Relaxed structures from a DFT study of Mg on Al's site at the 1/2⟨110⟩ 60° dislocation in Al (Fm-3m)

They can include metastable forms and reference structures, such as a clean host or a free molecule. Learned potentials proposed many of the starting structures, and made any amorphous part.

The defect in the dipole's cell (Al629Mg), relaxed in PBEsol with the first 426 atoms held:
630
Lattice="43.3893 0 -0.7098 1.2841 27.7781 0.7352 0 0 8.5178" pbc="T T T"
Al 42.283 10.453 -0.291
Al 39.009 12.646 -0.262
Al 24.313 5.518 -0.17
Al 40.767 8.048 -0.192
Al 37.442 10.248 -0.186
Al 34.174 12.468 -0.155
Al 36.067 0.99 -0.058
Al 32.639 3.179 -0.118
Al 37.671 3.33 -0.068
Al 29.294 5.449 -0.14
Al 34.268 5.519 -0.109
Al 39.254 5.678 -0.104
Al 26.018 7.792 -0.125
Al 30.944 7.769 -0.119
Al 21.109 7.94 -0.125
Al 35.867 7.873 -0.133
Al 27.684 10.086 -0.096
Al 32.569 10.109 -0.125
Al 22.811 10.21 -0.08
Al 41.154 1.187 -0.003
Al 42.734 3.523 -0.03
Al 2.209 8.272 0.344
Al 3.698 10.674 0.251
Al 0.896 5.864 0.652
Al 2.873 1.386 0.794
Al 4.491 3.717 0.83
Al 39.265 24.295 0.781
Al 44.328 24.488 0.819
Al 40.845 26.63 0.753
Al 41.233 19.77 0.943
Al 42.745 22.14 0.854
Al 8.019 1.49 0.991
Al 42.991 15.171 1.014
Al 39.718 17.365 1.043
Al 13.153 1.408 1.09
Al 9.747 3.768 1.118
Al 6.125 5.994 1.135
Al 41.42 12.756 1.096
Al 38.171 14.949 1.142
Al 14.944 3.61 1.175
Al 21.814 5.596 1.242
Al 43.195 8.152 1.166
Al 39.868 10.345 1.187
Al 36.594 12.546 1.214
Al 35.153 3.246 1.332
Al 26.805 5.466 1.262
Al 31.78 5.468 1.298
Al 36.758 5.592 1.316
Al 16.768 5.804 1.251
Al 41.759 5.77 1.322
Al 11.492 6.012 1.274
Al 28.48 7.762 1.299
Al 33.406 7.808 1.298
Al 23.559 7.853 1.292
Al 18.676 8.045 1.302
Al 38.322 7.954 1.264
Al 13.914 8.303 1.338
Al 25.244 10.131 1.331
Al 30.127 10.079 1.312
Al 35.008 10.167 1.269
Al 38.609 1.086 1.392
Al 40.196 3.424 1.367
Al 9.278 8.399 1.398
Al 20.391 10.314 1.353
Al 15.6 10.571 1.396
Al 17.28 12.84 1.433
Al 10.841 10.766 1.463
Al 12.485 13.056 1.479
Al 14.131 15.335 1.505
Al 9.285 15.421 1.545
Al 15.8 17.611 1.541
Al 2.543 26.828 1.519
Al 4.59 8.361 1.597
Al 6.091 10.733 1.584
Al 7.673 13.087 1.55
Al 4.438 15.35 1.617
Al 1.169 17.57 1.647
Al 6.042 17.709 1.586
Al 10.927 17.733 1.557
Al 2.744 19.945 1.594
Al 12.593 20.028 1.586
Al 7.667 20.05 1.58
Al 4.342 22.299 1.57
Al 14.298 22.302 1.631
Al 9.317 22.37 1.6
Al 5.97 24.639 1.578
Al 7.621 26.969 1.622
Al 2.851 12.971 1.67
Al 16.026 24.549 1.694
Al 10.992 24.67 1.651
Al 12.698 26.944 1.728
Al 1.298 10.569 1.763
Al 1.9 3.621 2.147
Al 38.295 26.529 2.14
Al 0.314 1.288 2.159
Al 3.465 5.945 2.217
Al 41.802 24.394 2.223
Al 43.389 26.731 2.198
Al 5.437 1.463 2.298
Al 43.678 19.864 2.326
Al 40.24 22.048 2.268
Al 7.12 3.751 2.441
Al 43.83 12.869 2.449
Al 42.132 17.473 2.403
Al 38.805 19.665 2.425
Al 15.714 1.298 2.523
Al 10.59 1.477 2.476
Al 42.283 10.453 2.548
Al 40.58 15.061 2.495
Al 17.508 3.488 2.596
Al 12.357 3.721 2.583
Al 40.767 8.048 2.648
Al 39.009 12.646 2.577
Al 32.639 3.179 2.722
Al 29.294 5.449 2.7
Al 24.312 5.518 2.669
Al 34.268 5.519 2.73
Al 19.304 5.694 2.663
Al 39.254 5.678 2.736
Al 14.176 5.92 2.684
Al 8.78 6.023 2.666
Al 26.018 7.792 2.714
Al 30.943 7.769 2.72
Al 21.109 7.94 2.714
Al 35.867 7.873 2.706
Al 16.274 8.166 2.736
Al 27.684 10.086 2.743
Al 32.569 10.109 2.714
Al 37.442 10.248 2.653
Al 34.174 12.468 2.684
Al 36.067 0.99 2.781
Al 41.154 1.187 2.837
Al 37.671 3.33 2.771
Al 42.734 3.523 2.809
Al 11.592 8.408 2.785
Al 22.811 10.21 2.76
Al 17.988 10.436 2.791
Al 13.221 10.698 2.846
Al 19.672 12.708 2.832
Al 6.946 8.365 2.88
Al 8.466 10.761 2.934
Al 14.886 12.964 2.875
Al 10.078 13.096 2.929
Al 16.541 15.235 2.907
Al 11.711 15.399 2.942
Al 5.264 13.044 3.023
Al 6.861 15.402 2.995
Al 3.602 17.651 3.031
Al 8.484 17.739 2.988
Al 13.367 17.689 2.969
Al 5.204 20.01 3.003
Al 15.051 19.967 3.008
Al 10.131 20.057 3.002
Al 1.852 22.226 2.984
Al 6.83 22.35 3.002
Al 11.806 22.353 3.037
Al 3.457 24.572 2.968
Al 8.481 24.676 3.034
Al 5.082 26.911 2.983
Al 3.698 10.674 3.091
Al 2.017 15.271 3.087
Al 13.506 24.626 3.097
Al 10.161 26.978 3.105
Al 2.209 8.272 3.184
Al 15.237 26.868 3.173
Al 0.896 5.864 3.491
Al 2.873 1.386 3.633
Al 39.265 24.295 3.62
Al 40.845 26.63 3.592
Al 4.491 3.717 3.669
Al 42.745 22.14 3.694
Al 44.328 24.488 3.658
Al 8.019 1.49 3.83
Al 41.233 19.77 3.782
Al 13.153 1.408 3.929
Al 41.42 12.756 3.935
Al 42.991 15.171 3.853
Al 39.718 17.365 3.882
Al 14.944 3.61 4.014
Al 9.747 3.768 3.958
Al 6.125 5.994 3.974
Al 43.195 8.152 4.005
Al 39.868 10.345 4.027
Al 38.171 14.949 3.981
Al 26.805 5.466 4.102
Al 31.78 5.468 4.137
Al 21.814 5.596 4.082
Al 16.768 5.804 4.09
Al 11.492 6.012 4.114
Al 28.48 7.762 4.138
Al 33.406 7.808 4.137
Al 23.559 7.853 4.131
Al 18.676 8.045 4.142
Al 38.322 7.954 4.104
Al 35.008 10.167 4.108
Al 36.594 12.546 4.053
Al 38.609 1.086 4.231
Al 35.153 3.246 4.171
Al 40.196 3.424 4.206
Al 36.758 5.592 4.155
Al 41.759 5.77 4.161
Al 13.914 8.303 4.177
Al 9.278 8.399 4.238
Al 25.244 10.131 4.17
Al 30.127 10.079 4.152
Al 20.391 10.314 4.192
Al 15.6 10.571 4.235
Al 10.841 10.766 4.302
Al 17.28 12.84 4.272
Al 12.485 13.056 4.318
Al 14.131 15.335 4.344
Al 4.59 8.361 4.436
Al 6.091 10.733 4.423
Al 7.673 13.087 4.389
Al 9.285 15.421 4.384
Al 15.8 17.611 4.38
Al 6.042 17.709 4.425
Al 10.927 17.733 4.397
Al 2.744 19.945 4.433
Al 12.593 20.028 4.425
Al 7.667 20.05 4.419
Al 4.342 22.299 4.409
Al 9.317 22.37 4.44
Al 5.97 24.639 4.417
Al 2.543 26.828 4.358
Al 2.851 12.971 4.509
Al 4.438 15.35 4.456
Al 1.169 17.57 4.487
Al 14.298 22.302 4.47
Al 16.026 24.549 4.533
Al 10.992 24.67 4.49
Al 7.621 26.969 4.461
Al 1.298 10.569 4.602
Al 12.698 26.944 4.567
Al 0.314 1.288 4.998
Al 1.9 3.621 4.986
Al 38.295 26.529 4.98
Al 43.389 26.731 5.037
Al 5.437 1.463 5.137
Al 3.465 5.945 5.056
Al 40.24 22.048 5.107
Al 41.802 24.394 5.062
Al 42.132 17.473 5.243
Al 43.678 19.864 5.165
Al 10.59 1.477 5.316
Al 7.12 3.751 5.281
Al 43.83 12.869 5.289
Al 40.58 15.061 5.334
Al 38.805 19.665 5.265
Al 15.714 1.298 5.362
Al 17.508 3.488 5.436
Al 12.357 3.721 5.422
Al 42.283 10.453 5.387
Al 39.009 12.646 5.417
Al 29.294 5.449 5.539
Al 24.312 5.518 5.508
Al 19.304 5.694 5.502
Al 14.176 5.92 5.523
Al 8.78 6.023 5.506
Al 35.867 7.873 5.545
Al 40.767 8.048 5.487
Al 37.442 10.248 5.493
Al 34.174 12.468 5.523
Al 36.067 0.99 5.62
Al 32.639 3.179 5.561
Al 37.671 3.33 5.61
Al 42.734 3.523 5.648
Al 34.268 5.519 5.57
Al 39.254 5.678 5.575
Al 26.018 7.792 5.553
Al 30.944 7.769 5.56
Al 21.109 7.94 5.553
Al 16.274 8.166 5.576
Al 11.592 8.408 5.624
Al 27.684 10.086 5.582
Al 32.569 10.109 5.554
Al 22.811 10.21 5.599
Al 17.988 10.436 5.63
Al 41.154 1.187 5.676
Al 6.946 8.365 5.72
Al 13.221 10.698 5.685
Al 19.672 12.708 5.671
Al 14.886 12.964 5.714
Al 16.541 15.235 5.746
Al 8.466 10.761 5.773
Al 10.078 13.096 5.768
Al 6.861 15.402 5.835
Al 11.711 15.399 5.781
Al 8.484 17.739 5.827
Al 13.367 17.689 5.809
Al 5.204 20.01 5.842
Al 15.051 19.967 5.847
Al 10.131 20.057 5.841
Al 1.852 22.226 5.823
Al 6.83 22.35 5.841
Al 3.457 24.572 5.807
Al 5.082 26.911 5.823
Al 3.698 10.674 5.93
Al 5.264 13.044 5.863
Al 2.017 15.271 5.926
Al 3.602 17.651 5.871
Al 11.806 22.353 5.877
Al 13.506 24.626 5.936
Al 8.481 24.676 5.873
Al 10.161 26.978 5.945
Al 2.209 8.272 6.023
Al 15.237 26.868 6.012
Al 0.896 5.864 6.33
Al 40.845 26.63 6.432
Al 2.873 1.386 6.472
Al 4.491 3.717 6.508
Al 42.745 22.14 6.533
Al 39.265 24.295 6.459
Al 44.328 24.488 6.497
Al 41.233 19.77 6.622
Al 8.019 1.49 6.669
Al 42.991 15.171 6.692
Al 39.718 17.365 6.722
Al 13.153 1.408 6.769
Al 9.747 3.768 6.797
Al 6.125 5.994 6.814
Al 43.195 8.152 6.845
Al 41.42 12.756 6.775
Al 38.171 14.949 6.82
Al 14.944 3.61 6.853
Al 26.805 5.466 6.941
Al 21.814 5.596 6.921
Al 16.768 5.804 6.929
Al 38.322 7.954 6.943
Al 35.008 10.167 6.948
Al 39.868 10.345 6.866
Al 36.594 12.546 6.893
Al 35.153 3.246 7.01
Al 40.196 3.424 7.046
Al 31.78 5.468 6.976
Al 36.758 5.592 6.995
Al 41.759 5.77 7
Al 11.493 6.012 6.953
Al 28.48 7.762 6.977
Al 33.406 7.808 6.976
Al 23.559 7.853 6.971
Al 18.676 8.045 6.981
Al 13.914 8.303 7.016
Al 25.244 10.131 7.01
Al 30.127 10.079 6.991
Al 20.391 10.314 7.032
Al 38.609 1.086 7.071
Al 9.278 8.399 7.077
Al 15.6 10.571 7.074
Al 10.841 10.766 7.142
Al 17.28 12.84 7.112
Al 7.673 13.087 7.228
Al 12.485 13.056 7.157
Al 14.131 15.335 7.183
Al 9.285 15.421 7.223
Al 15.8 17.611 7.219
Al 10.927 17.733 7.236
Al 4.342 22.299 7.248
Al 2.543 26.828 7.197
Al 4.59 8.361 7.275
Al 6.091 10.733 7.262
Al 2.851 12.971 7.348
Al 4.438 15.35 7.295
Al 1.169 17.57 7.326
Al 6.042 17.709 7.265
Al 2.744 19.945 7.273
Al 12.593 20.028 7.264
Al 7.667 20.05 7.258
Al 14.298 22.302 7.31
Al 9.317 22.37 7.279
Al 5.97 24.639 7.256
Al 10.992 24.67 7.33
Al 7.621 26.969 7.301
Al 1.298 10.569 7.442
Al 16.026 24.549 7.372
Al 12.698 26.944 7.406
Al 0.314 1.288 7.838
Al 1.9 3.621 7.826
Al 38.295 26.529 7.819
Al 3.465 5.945 7.895
Al 40.24 22.048 7.947
Al 41.802 24.394 7.901
Al 43.389 26.731 7.876
Al 5.437 1.463 7.977
Al 43.678 19.864 8.005
Al 7.12 3.751 8.12
Al 43.83 12.869 8.128
Al 42.132 17.473 8.082
Al 38.805 19.665 8.104
Al 15.714 1.298 8.202
Al 10.59 1.477 8.155
Al 40.58 15.061 8.174
Al 17.508 3.488 8.275
Al 12.357 3.721 8.262
Al 19.304 5.694 8.341
Al 8.78 6.023 8.345
Al 14.176 5.92 8.362
Al 16.274 8.166 8.415
Al 11.592 8.408 8.464
Al 17.988 10.436 8.47
Al 13.221 10.698 8.524
Al 19.672 12.708 8.511
Al 6.946 8.365 8.559
Al 8.466 10.761 8.613
Al 14.886 12.964 8.553
Al 10.078 13.096 8.607
Al 16.541 15.235 8.586
Al 11.711 15.399 8.621
Al 13.367 17.689 8.648
Al 3.457 24.572 8.647
Al 5.264 13.044 8.702
Al 6.861 15.402 8.674
Al 3.602 17.651 8.71
Al 8.484 17.739 8.667
Al 5.204 20.01 8.681
Al 15.051 19.967 8.687
Al 10.131 20.057 8.68
Al 1.852 22.226 8.663
Al 6.83 22.35 8.681
Al 11.806 22.353 8.716
Al 8.481 24.676 8.713
Al 5.082 26.911 8.662
Al 2.017 15.271 8.766
Al 13.506 24.626 8.776
Al 10.161 26.978 8.784
Al 15.237 26.868 8.852
Al 25.913 0.879 -0.263
Al 20.822 1.063 -0.305
Al 30.995 0.856 -0.157
Al 27.619 3.149 -0.188
Al 22.583 3.274 -0.233
Al 29.328 12.393 -0.084
Al 30.941 14.73 -0.088
Al 24.479 12.48 -0.045
Al 26.125 14.753 -0.018
Al 29.32 19.43 0.057
Mg 27.159 21.771 0.178
Al 32.513 21.827 0.349
Al 23.659 24.217 0.288
Al 28.918 24.087 0.36
Al 25.452 26.421 0.374
Al 30.609 26.342 0.481
Al 34.13 24.106 0.64
Al 35.741 26.435 0.67
Al 37.717 21.953 0.812
Al 23.371 0.958 1.128
Al 18.27 1.179 1.109
Al 36.402 19.546 1.114
Al 28.451 0.844 1.201
Al 25.105 3.195 1.205
Al 20.051 3.375 1.179
Al 34.913 17.144 1.208
Al 33.531 0.91 1.319
Al 30.128 3.146 1.268
Al 31.752 12.416 1.305
Al 33.35 14.774 1.277
Al 26.901 12.416 1.358
Al 22.068 12.583 1.393
Al 28.537 14.711 1.372
Al 23.721 14.849 1.425
Al 30.143 17.058 1.365
Al 31.662 19.449 1.411
Al 18.939 15.113 1.469
Al 25.381 17.103 1.454
Al 20.622 17.386 1.509
Al 27.018 19.33 1.54
Al 22.343 19.657 1.561
Al 17.501 19.881 1.586
Al 24.401 21.907 1.631
Al 19.301 22.128 1.638
Al 29.888 21.808 1.654
Al 26.258 24.109 1.722
Al 21.096 24.339 1.704
Al 28.025 26.349 1.833
Al 22.889 26.53 1.778
Al 17.781 26.764 1.767
Al 31.513 24.081 1.882
Al 33.182 26.363 2.01
Al 35.154 21.874 2.093
Al 36.713 24.199 2.156
Al 20.823 1.063 2.534
Al 37.314 17.248 2.536
Al 25.913 0.877 2.577
Al 22.583 3.274 2.607
Al 35.762 14.847 2.631
Al 30.989 0.851 2.682
Al 27.618 3.15 2.65
Al 32.521 17.084 2.714
Al 34.02 19.456 2.696
Al 29.329 12.392 2.755
Al 24.478 12.481 2.795
Al 30.941 14.73 2.75
Al 26.126 14.751 2.82
Al 27.776 17.02 2.841
Al 21.33 14.98 2.868
Al 23.008 17.247 2.905
Al 18.219 17.507 2.947
Al 29.336 19.423 2.898
Al 24.694 19.514 2.968
Al 19.933 19.776 2.996
Al 21.826 22.02 3.05
Al 27.09 21.79 3.059
Al 16.794 22.224 3.058
Al 23.66 24.219 3.126
Al 18.554 24.449 3.121
Al 32.501 21.828 3.189
Al 28.857 24.046 3.195
Al 25.455 26.42 3.211
Al 20.333 26.647 3.191
Al 30.592 26.327 3.322
Al 34.126 24.104 3.481
Al 35.739 26.434 3.509
Al 37.717 21.953 3.65
Al 18.27 1.179 3.948
Al 28.45 0.842 4.04
Al 23.371 0.959 3.966
Al 25.105 3.195 4.043
Al 20.051 3.375 4.019
Al 34.915 17.143 4.046
Al 36.402 19.545 3.953
Al 30.129 3.143 4.107
Al 31.752 12.415 4.144
Al 33.35 14.774 4.116
Al 33.528 0.907 4.158
Al 26.9 12.414 4.198
Al 22.068 12.583 4.233
Al 28.538 14.705 4.212
Al 30.147 17.055 4.205
Al 23.722 14.851 4.265
Al 18.939 15.113 4.308
Al 25.384 17.105 4.294
Al 20.622 17.385 4.349
Al 27.022 19.37 4.349
Al 31.67 19.449 4.253
Al 22.333 19.655 4.403
Al 17.501 19.881 4.426
Al 29.829 21.796 4.482
Al 24.408 21.904 4.457
Al 19.298 22.127 4.477
Al 21.096 24.337 4.542
Al 26.247 24.109 4.553
Al 22.89 26.531 4.617
Al 17.782 26.763 4.606
Al 31.49 24.064 4.72
Al 28.024 26.34 4.673
Al 33.173 26.357 4.849
Al 35.159 21.872 4.931
Al 36.715 24.198 4.994
Al 25.912 0.878 5.415
Al 20.823 1.063 5.373
Al 22.583 3.274 5.446
Al 37.314 17.248 5.377
Al 30.987 0.849 5.521
Al 27.618 3.15 5.49
Al 35.761 14.847 5.47
Al 34.024 19.453 5.536
Al 29.328 12.391 5.595
Al 24.479 12.481 5.635
Al 30.941 14.729 5.59
Al 32.522 17.082 5.553
Al 26.126 14.752 5.661
Al 21.33 14.981 5.707
Al 27.774 17.024 5.671
Al 23.007 17.247 5.745
Al 29.341 19.415 5.734
Al 18.219 17.507 5.787
Al 24.694 19.512 5.796
Al 19.934 19.777 5.839
Al 27.069 21.782 5.824
Al 21.828 22.02 5.889
Al 16.793 22.224 5.898
Al 32.519 21.824 6.021
Al 28.842 24.027 6.044
Al 23.654 24.222 5.962
Al 18.555 24.449 5.96
Al 25.451 26.424 6.049
Al 20.332 26.648 6.03
Al 30.585 26.322 6.159
Al 34.135 24.106 6.316
Al 35.742 26.435 6.347
Al 37.718 21.953 6.49
Al 23.371 0.957 6.806
Al 18.27 1.179 6.787
Al 36.403 19.546 6.793
Al 28.45 0.843 6.878
Al 30.129 3.145 6.945
Al 25.105 3.194 6.883
Al 20.052 3.374 6.858
Al 34.914 17.143 6.887
Al 33.532 0.91 6.996
Al 26.901 12.414 7.036
Al 31.752 12.416 6.984
Al 28.537 14.709 7.05
Al 33.351 14.773 6.956
Al 30.144 17.054 7.044
Al 22.069 12.583 7.072
Al 23.722 14.849 7.104
Al 18.94 15.113 7.147
Al 25.383 17.105 7.134
Al 31.667 19.446 7.093
Al 20.623 17.386 7.189
Al 27.022 19.346 7.158
Al 22.344 19.658 7.245
Al 17.501 19.881 7.265
Al 29.915 21.799 7.311
Al 24.402 21.909 7.285
Al 19.3 22.128 7.317
Al 26.236 24.123 7.384
Al 21.095 24.339 7.382
Al 17.781 26.764 7.445
Al 28.021 26.348 7.508
Al 22.887 26.531 7.457
Al 31.527 24.081 7.555
Al 33.185 26.365 7.687
Al 35.157 21.873 7.771
Al 36.714 24.198 7.834
Al 37.313 17.249 8.216
Al 35.762 14.847 8.31
Al 32.519 17.084 8.394
Al 34.021 19.455 8.375
Al 21.331 14.984 8.547
Al 27.773 17.023 8.514
Al 23.011 17.254 8.583
Al 18.219 17.507 8.626
Al 24.719 19.533 8.641
Al 19.936 19.777 8.676
Al 21.829 22.022 8.728
Al 16.794 22.225 8.737
Al 18.555 24.45 8.8
Al 20.332 26.649 8.87
